Relaxed structures: amorphous P10Se50Te40

A learned potential made each cell by melting and quenching, and DFT then relaxed it at 0 K.

A cell of the glass, with its volume free (P10Se50Te40), relaxed in r2SCAN+rVV10:
100
Lattice="14.7452 0 0 0 14.7452 0 0 0 14.7452" pbc="T T T"
Te 1.126 5.905 0.018
Te 3.442 7.43 0.143
Te 13.706 7.764 0.148
Se 13.021 1.681 0.235
Se 7.022 7.256 0.305
Se 8.118 11.371 0.469
Se 1.917 0.68 0.889
Se 7.47 13.54 0.981
Te 2.296 10.058 1.203
P 3.536 2.092 1.268
Te 8.878 3.502 1.489
Se 12.43 5.033 1.5
Te 5.22 10.331 1.483
Te 10.745 11.166 1.471
Te 4.853 13.342 1.531
Se 5.377 1.23 2.193
Se 10.496 14.475 2.244
Te 12.983 0.243 2.339
Se 10.252 5.49 2.315
Se 13.473 11.258 2.357
Se 7.386 6.816 2.576
Se 3.031 3.873 2.676
Te 13.577 8.911 3.101
Te 2.011 13.194 3.074
Se 1.305 8.443 3.299
Te 13.537 3.767 3.421
P 5.181 4.076 3.439
Te 9.382 1.694 3.495
Se 5.288 6.375 3.637
Se 5.525 9.578 3.879
Se 1.28 0.756 4.183
Te 9.231 9.284 4.529
Te 14.049 5.938 5.095
P 6.719 0.475 5.237
Te 5.396 11.774 5.19
Te 2.649 11.787 5.38
Se 4.815 3.388 5.604
Se 8.443 7.049 5.642
Se 11.684 6.58 5.693
Se 8.598 14.041 5.671
Te 12.757 13.601 5.794
Te 7.284 2.875 5.948
Te 2.925 6.596 6.159
Se 14.021 10.506 6.344
Te 0.369 0.188 6.435
Te 10.394 10.491 6.69
Se 12.544 2.876 6.775
Te 10.6 4.45 6.808
Se 5.318 14.44 6.859
Te 1.332 4.612 7.345
Se 14.585 8.422 7.343
P 2.1 8.663 7.451
Se 5.819 8.772 7.669
P 7.916 7.669 7.772
P 8.632 13.611 7.935
Se 8.289 11.337 7.997
Se 7.243 5.59 8.317
Te 13.01 11.958 8.28
P 6.643 14.174 8.709
Se 3.954 11.295 8.821
Se 3.173 3.687 8.956
Te 4.735 6.802 8.956
Se 1.979 12.636 8.973
Se 11.329 14.724 9.028
Te 13.721 3.062 9.072
Se 6.961 1.58 9.38
Se 12.112 6.974 9.44
Se 13.557 0.528 9.546
Se 2.371 7.985 9.579
P 9.987 6.228 9.976
Se 3.754 0.286 10.098
Se 13.931 10.436 10.373
Se 10.156 3.999 10.53
Se 10.233 10.557 10.687
Te 5.506 11.598 10.789
P 5.411 1.574 11.081
Te 8.096 9.036 11.189
Te 10.103 0.426 11.275
Te 2.378 4.236 11.304
Te 0.883 12.56 11.319
Se 5.606 7.345 11.388
Te 13.421 7.293 11.579
Se 0.817 2.276 11.815
Se 9.469 7.041 12.041
Te 2.424 0.195 12.293
Se 13.448 4.787 12.437
Te 12.086 10.332 12.415
Te 4.436 9.672 12.511
Te 7.265 4.025 12.717
Te 6.161 14.655 12.779
Te 11.04 4.155 12.941
Se 11.49 13.78 12.853
P 13.433 0.268 13.222
Se 7.783 1.756 13.724
Se 3.798 2.952 14.002
Se 0.012 9.817 14.027
Se 3.411 11.766 13.994
Se 14.563 13.332 14.103
Te 5.466 5.05 14.68
Se 10.79 9.158 14.667

A cell of the glass, with its volume free (P10Se50Te40), relaxed in r2SCAN+rVV10:
100
Lattice="14.7067 0 0 0 14.7067 0 0 0 14.7067" pbc="T T T"
Se 11.102 1.1 0.038
Se 14.001 4.809 0.106
Se 13.939 12.357 0.151
Se 9.264 12.537 0.235
Se 14.665 1.409 0.454
P 14.011 6.896 0.961
P 1.695 2.713 1.101
Se 3.687 1.923 1.293
Te 2.192 9.062 1.285
Se 11.962 6.911 1.665
Te 8.128 10.365 1.687
Te 7.089 6.125 1.844
Se 4.524 6.261 1.801
Se 6.784 0.496 2.02
P 10.548 1.918 2.009
Se 8.778 3.218 2.32
P 13.846 1.6 2.624
Se 12.218 3.262 2.659
Se 0.822 6.993 2.714
Se 5.486 13.365 2.752
Te 0.674 13.274 2.892
Se 4.041 8.981 3.11
Se 13.045 10.024 3.097
Se 10.396 0.044 3.241
Se 0.913 2.966 3.225
Te 10.491 9.309 3.427
Te 7.517 8.119 3.659
Te 4.02 4.548 3.829
Te 7.553 12.038 3.89
Te 7.122 1.77 4.229
Se 3.509 11.066 4.222
Te 13.047 12.337 4.226
Te 13.532 6.145 4.41
Se 9.922 10.95 5.244
Te 2.038 13.995 5.18
Te 9.654 1.108 5.433
Se 13.053 0.557 5.63
Te 10.657 4.685 5.578
Se 4.503 6.17 5.724
Se 6.967 4.9 5.827
Te 5.89 14.324 5.796
Se 3.594 2.397 5.861
Te 11.075 7.395 6.082
Se 4.955 10.886 6.099
Se 0.456 5.21 6.173
Te 0.634 1.477 6.303
Te 2.034 7.3 6.282
Te 0.272 11.326 6.436
Se 13.15 9.539 6.959
Se 8.604 7.866 7.187
P 3.538 9.549 7.273
Se 12.263 13.842 7.486
P 7.915 5.745 7.617
Te 8.601 12.863 7.755
Te 7.021 1.009 7.912
Te 4.868 3.045 7.908
Se 9.769 4.491 7.972
Se 12.911 3.609 8.304
Se 14.249 13.044 8.287
Se 2.056 10.757 8.515
Se 4.903 8.561 8.694
Se 6.726 11.429 8.805
Se 1.659 4.184 8.975
Te 3.067 6.501 9.047
Te 3.948 13.798 9.401
Se 6.901 5.63 9.499
Te 12.545 9.488 9.507
Se 10.383 12.475 9.519
Se 3.325 1.464 9.555
P 14.305 4.181 9.839
Te 0.242 8.009 9.815
Se 10.938 1.719 9.88
Te 8.178 9.609 10.144
P 13.139 1.128 10.159
Te 9.808 7.103 10.954
Se 14.149 6.009 11.19
Te 9.759 14.501 11.171
Se 5.633 13.493 11.369
Te 3.154 10.324 11.534
Se 14.053 2.731 11.557
Te 6.11 2.597 12.04
Te 12.805 14.169 12.069
Se 0.772 14.456 12.221
Se 0.79 10.79 12.298
Te 4.13 6.472 12.39
Se 7.93 10.756 12.441
Te 11.923 8.23 12.454
P 10.009 11.463 13.126
Te 4.639 0.272 13.157
Te 8.494 6.215 13.216
Se 5.753 8.272 13.151
Te 8.543 1.769 13.453
P 0.928 12.69 13.576
Te 10.135 4.087 13.674
Te 4.903 4.304 13.969
Te 4.264 10.247 14.112
Se 14.626 8.403 14.226
Se 10.831 9.642 14.262
Se 1.61 4.517 14.373
Se 2.891 12.927 14.594

A cell of the glass, with its volume free (P10Se50Te40), relaxed in r2SCAN+rVV10:
100
Lattice="14.7458 0 0 0 14.7458 0 0 0 14.7458" pbc="T T T"
Se 10.935 4.391 0.361
Te 8.629 0.653 0.528
Te 10.538 6.856 0.856
Se 10.582 10.637 0.998
P 5.618 2.781 1.08
Se 6.101 0.612 1.434
Se 14.061 13.027 1.72
Te 7.798 9.939 1.802
Se 2.923 13.013 1.795
Te 4.669 6.31 1.873
Se 5.249 9.404 2.1
Se 0.251 5.78 2.212
Se 13.918 2.027 2.325
Se 13.237 8.985 2.262
Se 1.372 1.347 2.433
Te 10.077 2.825 2.368
Te 3.932 3.707 2.751
P 1.003 13.823 2.757
Te 8.441 13.405 2.997
Se 2.103 8.6 3.114
P 0.023 7.638 3.261
Te 10.963 12.274 3.431
Te 8.447 7.26 3.531
Te 11.535 4.215 4.506
Se 3.808 11.212 4.498
Se 6.233 3.554 4.614
Te 9.115 0.959 4.821
P 1.838 10.099 4.816
Te 13.341 2.149 4.886
Se 0.687 13.536 4.912
Se 6.967 12.36 4.989
Te 10.619 9.139 5.147
Se 4.535 0.268 5.192
Te 6.262 7.965 5.184
Se 3.219 5.588 5.286
Se 13.962 7.676 5.267
Te 1.146 3.592 5.353
P 5.002 4.705 6.178
Te 11.09 12.999 6.224
P 6.433 14.236 6.194
Te 8.368 3.345 6.352
Te 3.125 13.096 6.384
Se 12.238 10.708 6.533
Se 2.45 8.861 6.662
Te 10.425 6.884 6.803
Te 14.634 5.309 7.123
Se 6.299 6.312 7.135
Te 7.81 10.291 7.252
Se 4.388 3.44 7.848
Se 5.407 13.109 7.931
Te 1.23 10.688 7.951
Te 6.821 2.268 8.44
Te 14.638 14.422 8.371
Se 12.999 2.042 8.469
Te 2.525 0.194 8.759
Se 13.508 7.65 8.793
Te 9.179 12.28 8.764
Te 10.808 3.722 8.91
Se 7.894 8.531 9.072
Te 9.608 1.207 9.245
Te 10.513 8.08 9.239
Te 0.014 3.655 9.398
Se 2.969 7.335 9.515
Se 12.799 11.8 9.802
Te 3.039 11.671 9.954
Se 13.949 13.777 10.745
P 14.37 7.356 10.759
Te 4.1 9.181 10.844
Se 1.514 6.076 10.933
Se 5.319 1.482 11.095
Se 4.679 4.894 11.318
Te 7.977 11.964 11.258
Te 8.729 4.209 11.557
Se 0.46 9.291 11.569
Se 8.958 1.262 11.673
Te 12.806 10.282 11.799
Se 8.444 6.883 12.007
Te 1.024 1.323 12.102
Se 12.837 6.477 12.081
Se 4.861 12.459 12.174
P 5.398 3.105 12.49
Se 9.701 10.485 12.455
Te 11.789 2.056 12.579
Se 5.013 6.62 12.874
Se 3.655 14.242 13.099
Se 14.152 2.958 13.233
Se 7.306 3.659 13.618
Se 12.076 12.988 13.568
Se 1.686 11.143 13.681
P 10.028 12.081 14.083
Se 3.964 2.815 14.233
Se 14.074 6.348 14.229
Se 0.311 14.52 14.179
P 2.066 13.133 14.343
Se 11.618 0.419 14.534
Se 3.286 6.623 14.535
Te 8.01 7.106 14.484
Te 4.724 10.732 14.529
Te 14.345 8.851 14.715
Se 7.091 11.709 14.7

A cell of the glass, with its volume free (P10Se50Te40), relaxed in r2SCAN+rVV10:
100
Lattice="14.8052 0 0 0 14.8052 0 0 0 14.8052" pbc="T T T"
Te 7.703 14.468 0.12
Se 0.331 6.224 0.382
Se 1.843 14.669 0.432
Te 9.66 1.562 0.473
Te 13.295 3.445 0.531
Te 3.359 11.2 0.466
Se 13.582 13.174 0.64
Te 6.166 11.587 0.705
Te 9.926 5.211 1.091
Se 13.112 9.347 1.074
Te 6.567 3.264 1.293
Te 7.097 8.03 1.445
Se 3.002 8.808 1.553
Se 5.398 1.09 1.938
Se 10.281 12.014 1.928
Se 2.719 13.203 2.08
Te 1.194 2.842 2.16
Se 4.962 5.054 2.247
Se 12.475 12.656 2.6
Se 12.045 3.707 2.672
Te 10.423 1.052 3.146
Te 10.035 9.742 3.225
Se 6.695 10.879 3.198
P 6.595 6.264 3.277
Te 12.849 6.678 3.498
Se 2.472 9.23 3.778
Te 0.236 10.475 3.775
Te 8.407 14.09 3.865
Te 0.997 4.682 4.154
Se 5.032 7.454 4.448
Te 4.843 12.177 4.521
Se 3.181 1.23 4.655
Te 14.005 0.3 4.865
Se 6.829 1.014 4.93
Te 13.794 8.587 5.31
Se 10.826 11.18 5.251
Se 9.37 7.966 5.543
P 6.319 8.997 5.672
Te 3.024 3.603 5.774
Se 9.646 3.158 5.902
Te 11.682 5.928 5.952
Se 2.31 12.944 6.051
Te 11.524 0.389 6.266
Se 4.522 10.264 6.269
P 2.475 0.268 6.558
P 8.209 1.73 6.608
P 9.702 9.814 6.71
Se 0.366 1.014 7.012
Se 2.16 6.281 6.986
Se 13.889 11.831 7.026
Te 13.398 4 7.101
P 5.697 5.885 7.181
Se 7.986 10.896 7.371
Se 9.007 14.792 7.685
Se 6.404 7.944 7.769
Te 11.747 12.846 7.875
Se 6.711 2.699 8.082
Se 7.488 4.92 8.163
Se 3.587 0.83 8.304
Se 11.256 9.484 8.423
Te 0.225 5.578 8.598
Te 0.934 12.546 8.665
Te 4.848 12.96 8.892
Te 3.893 5.603 9.044
Te 11.345 7.052 9.045
Se 11.162 1.362 9.85
Se 5.737 10.659 9.903
Se 6.611 14.46 9.891
Se 3.043 7.95 10.117
Te 9.955 3.559 10.2
Se 14.003 12.088 10.635
Se 13.219 1.71 10.96
Se 5.857 6.103 10.973
Se 8.357 8.985 10.978
Se 1.688 14.477 11.288
Te 9.727 6.918 11.424
Se 2.33 10.416 11.352
Te 5.666 3.054 11.534
Se 8.69 12.246 11.642
Te 14.076 7.549 11.703
P 4.471 10.681 11.748
Se 5.469 0.484 11.826
Se 13.765 5.144 11.761
P 4.11 7.1 12.024
P 14.764 13.42 12.289
Te 8.297 3.206 12.408
Se 11.398 10.305 12.481
Te 1.629 1.974 12.561
Se 13.13 0.165 12.747
P 9.136 10.29 12.749
Se 4.922 12.508 12.895
Se 5.128 8.943 13.056
Se 9.598 13.667 13.273
Te 1.236 8.076 13.708
Se 11.421 4.693 13.858
Te 11.677 8.241 13.959
Te 7.777 6.167 14.313
Te 3.797 1.458 14.434
Te 14.627 10.891 14.477
Te 2.177 4.311 14.758

A cell of the glass, with its volume free (P10Se50Te40), relaxed in r2SCAN+rVV10:
100
Lattice="14.6776 0 0 0 14.6776 0 0 0 14.6776" pbc="T T T"
Te 0.831 12.443 0.036
Te 0.805 5.515 0.417
Se 7.155 14.599 0.434
Te 13.974 9.215 0.466
Te 5.86 11.43 0.596
Se 12.136 3.573 0.848
Se 6.781 6.963 0.923
P 11.937 1.31 1.095
Se 3.688 14.595 1.198
Te 4.866 8.611 1.325
Se 9.791 11.917 1.423
Se 5.567 2.986 1.548
Se 2.506 11.32 1.646
Se 13.783 6.985 1.737
Se 13.636 12.974 1.735
Se 13.991 0.621 1.855
P 5.707 0.734 1.908
Se 1.429 9.251 2.137
Se 1.653 3.021 2.234
Se 4.122 5.815 2.21
Te 10.479 8.196 2.32
Te 8.636 2.34 2.498
Te 9.286 5.109 2.706
Se 10.892 1.3 3.141
Te 2.446 0.678 3.266
P 8.657 11.257 3.265
Se 8.424 9.023 3.537
Se 6.631 12.007 3.556
P 3.327 5.727 4.204
Te 4.858 9.46 4.234
Se 13.267 9.907 4.181
Te 1.109 4.358 4.321
Te 11.461 4.465 4.397
Se 10.062 12.357 4.611
Se 5.31 2.671 5.003
Se 12.387 6.731 4.975
Se 2.89 7.784 4.973
Te 0.811 11.105 5.014
Te 14.583 1.484 5.524
P 4.783 4.702 5.636
Se 13.055 14.13 5.653
Se 6.405 6.053 5.839
Te 11.361 10.335 5.763
Se 3.532 12.723 5.81
Se 8.445 0.681 5.958
Te 7.803 3.196 6.46
Se 13.038 3.044 6.829
Se 8.352 9.769 6.932
Te 14.367 12.431 7.11
P 0.819 5.972 7.156
Se 0.211 8.098 7.187
Te 4.184 10.417 7.15
Te 8.974 7.29 7.339
Se 3.594 4.024 7.447
Te 11.716 7.521 7.432
Se 10.132 4.115 7.496
Te 2.491 14.064 7.698
Te 9.696 14.328 7.927
Te 5.015 0.562 8.141
Se 5.983 11.871 8.349
Se 2.731 6.032 8.449
Te 13.927 4.595 8.718
Se 5.588 8.39 8.671
P 7.12 9.971 8.84
Se 13.839 0.418 9.219
Te 1.355 8.724 9.647
P 9.795 3.732 9.673
Se 8.054 13.892 9.775
Te 0.988 2.329 10.025
Se 7.516 4.068 9.983
Te 11.839 9.464 10.078
Se 4.633 1.381 10.495
Se 10.771 1.941 10.455
Se 8.346 10.208 10.557
Se 0.034 11.776 10.607
Te 13.77 7.714 10.91
Se 10.48 5.472 10.986
Se 11.507 13.218 10.975
P 13.618 13.733 10.977
Te 2.352 4.717 11.424
Te 5.038 5.871 11.395
Te 2.431 12.06 11.686
Te 2.217 0.407 11.755
Te 8.557 0.912 11.763
P 8.348 5.215 11.778
Se 7.529 7.221 11.793
Se 4.768 9.106 12.261
Te 2.23 9.189 12.528
Te 5.904 0.132 12.701
Te 11.524 10.704 12.665
Se 5.285 11.427 12.67
Se 14.365 0.056 12.81
Te 13.644 4.119 13.549
Te 5.39 3.682 13.63
Se 8.294 3.977 13.58
Se 11.742 8.233 13.614
Se 2.703 3.481 13.684
Te 8.486 11.222 13.973
Se 10.95 0.285 14.23
Te 9.163 7.698 14.563

A cell of the glass, with its volume free (P10Se50Te40), relaxed in r2SCAN+rVV10:
100
Lattice="14.751 0 0 0 14.751 0 0 0 14.751" pbc="T T T"
Se 12.938 1.843 0.146
Se 3.391 6.732 0.363
Te 12.365 12.988 0.371
P 1.142 12.601 0.531
Te 7.426 11.744 0.712
Se 8.373 14.095 1.047
Se 2.733 11.2 1.33
Te 1.857 3.674 1.515
Te 6.971 5.093 1.47
Te 12.079 10.039 1.468
Te 14.155 6.428 1.56
P 12.464 3.051 1.973
Se 14.425 8.885 1.96
Te 5.218 0.777 2.062
Te 10.47 13.799 2.445
Se 14.711 13.157 2.527
Te 2.342 1.12 2.592
Se 10.243 2.657 2.559
Te 5.53 8.972 2.612
Te 9.444 5.154 2.66
Te 3.112 7.646 2.741
Se 13.396 1.432 3.311
Se 9.076 10.043 3.287
Se 3.021 12.504 3.313
Te 5.205 4.799 3.613
Se 5.312 11.804 3.905
Te 13.28 5.397 4.003
Te 11.151 8.642 4.31
Te 12.215 11.275 4.322
Te 0.288 11.436 4.392
Te 6.474 2.514 4.465
Se 5.598 14 5.114
Te 2.592 2.185 5.246
Se 8.682 6.841 5.427
Te 6.008 8.244 5.447
Te 7.795 10.768 5.383
Se 13.332 2.167 5.544
Te 13.988 7.702 5.499
Se 3.667 9.569 5.764
Te 8.914 0.402 6.051
Te 10.859 3.006 6.125
Te 3.318 14.465 6.227
Se 9.527 12.777 6.516
Se 2.022 6.294 6.63
Te 7.65 3.789 6.798
Se 12.173 6.66 7.215
Se 2.448 8.463 7.418
Se 4.037 5.302 7.484
P 8.768 7.576 7.514
Se 13.547 10.067 7.501
Te 12.744 13.874 7.507
Se 9.99 9.566 7.777
Te 7.248 1.401 8.146
Se 6.748 8.046 8.199
P 12.054 8.73 8.193
Te 6.654 12.36 8.184
Se 11.596 3.12 8.415
Se 0.406 13.948 8.499
Se 9.849 6.065 8.677
Te 3.996 12.044 8.88
Se 1.92 2.677 9.462
Se 11.613 12.847 9.542
Se 3.552 14.46 9.573
Se 3.713 5.872 9.73
P 10.628 0.129 9.881
Se 14.615 6.11 10.335
Se 11.892 8.697 10.459
Se 5.427 2.834 10.628
P 3.333 3.787 10.621
Te 7.018 5.121 10.588
Te 8.002 11.93 10.578
Se 0.802 9.585 10.783
Se 0.013 14.212 10.784
Te 13.915 1.869 10.921
Se 12.569 5.128 10.952
Se 8.63 14.356 11.024
Se 8.604 7.44 11.067
P 14.042 8.152 11.109
Te 9.239 3.364 11.279
Se 5.749 9.293 11.415
Se 11.559 1.06 11.798
Se 3.066 14.338 11.911
P 7.087 7.902 12.61
Se 2.853 4.333 12.683
Se 5.984 5.9 12.826
Te 5.409 14.268 12.927
Te 4.316 10.35 13.23
P 12.76 5.629 13.261
P 13.686 7.713 13.278
Se 10.572 12.952 13.286
Te 2.373 8.448 13.463
Se 11.995 9.19 13.556
Se 10.671 6.328 13.748
Se 9.298 10.996 13.756
Se 0.041 11.557 13.782
Te 0.576 2.998 13.912
Te 9.524 4.031 13.897
Te 5.588 1.873 14.313
Se 7.65 8.569 14.565
Se 1.63 14.635 14.687
